Relaxed structures: F-43m CdS(110) on I-42d CuInSe2(110)

2 cells of CdS(110) on 1 of CuInSe2(110), with [1-12] along [1-11]; the film is strained by −0.9% and −1.3% in the plane and +1.2% along its normal. The learned potential PET-MAD placed the film on the substrate, for up to three pairs of terminations. DFT then relaxed up to 6 Å on each side of the interface, with the rest of the substrate held and the rest of the film rigid, and the same atoms of each slab alone.

The strained slab of F-43m CdS(110) alone (22 Cd and 22 S atoms), relaxed in r2SCAN+rVV10:
44
Lattice="7.1032 0 0 -2.3901 6.689 0 0 0 34.56" pbc="T T F"
S 6.074 0.687 6.652
S 1.328 4.032 6.652
Cd -0.811 3.036 7.317
Cd 1.545 6.381 7.317
Cd 2.396 3.278 8.787
Cd -2.351 6.623 8.787
S 2.425 0.755 8.967
S 4.781 4.099 8.967
S 6.002 0.737 10.958
Cd -1.134 3.263 11.047
S 1.255 4.082 10.958
Cd 1.222 6.608 11.047
S 2.41 0.762 13.085
Cd 2.375 3.29 13.087
S 4.766 4.106 13.085
Cd 4.732 6.634 13.087
S 5.961 0.762 15.182
Cd 5.927 3.29 15.184
S 1.215 4.106 15.182
Cd 1.18 6.634 15.184
S 2.41 0.762 17.279
Cd 2.375 3.29 17.281
S 4.766 4.106 17.279
Cd 4.732 6.634 17.281
S 5.961 0.762 19.376
Cd 5.927 3.29 19.378
S 1.215 4.106 19.376
Cd 1.18 6.634 19.378
S 2.41 0.762 21.473
Cd 2.375 3.29 21.475
S 4.766 4.106 21.473
Cd 4.732 6.634 21.475
Cd -1.135 3.264 23.511
Cd 1.221 6.608 23.511
S 6.001 0.738 23.603
S 1.255 4.082 23.603
S 2.425 0.755 25.592
S 4.781 4.1 25.592
Cd 2.396 3.279 25.774
Cd -2.351 6.623 25.774
Cd -0.812 3.037 27.242
Cd 1.545 6.381 27.242
S 6.074 0.688 27.908
S 1.327 4.032 27.908
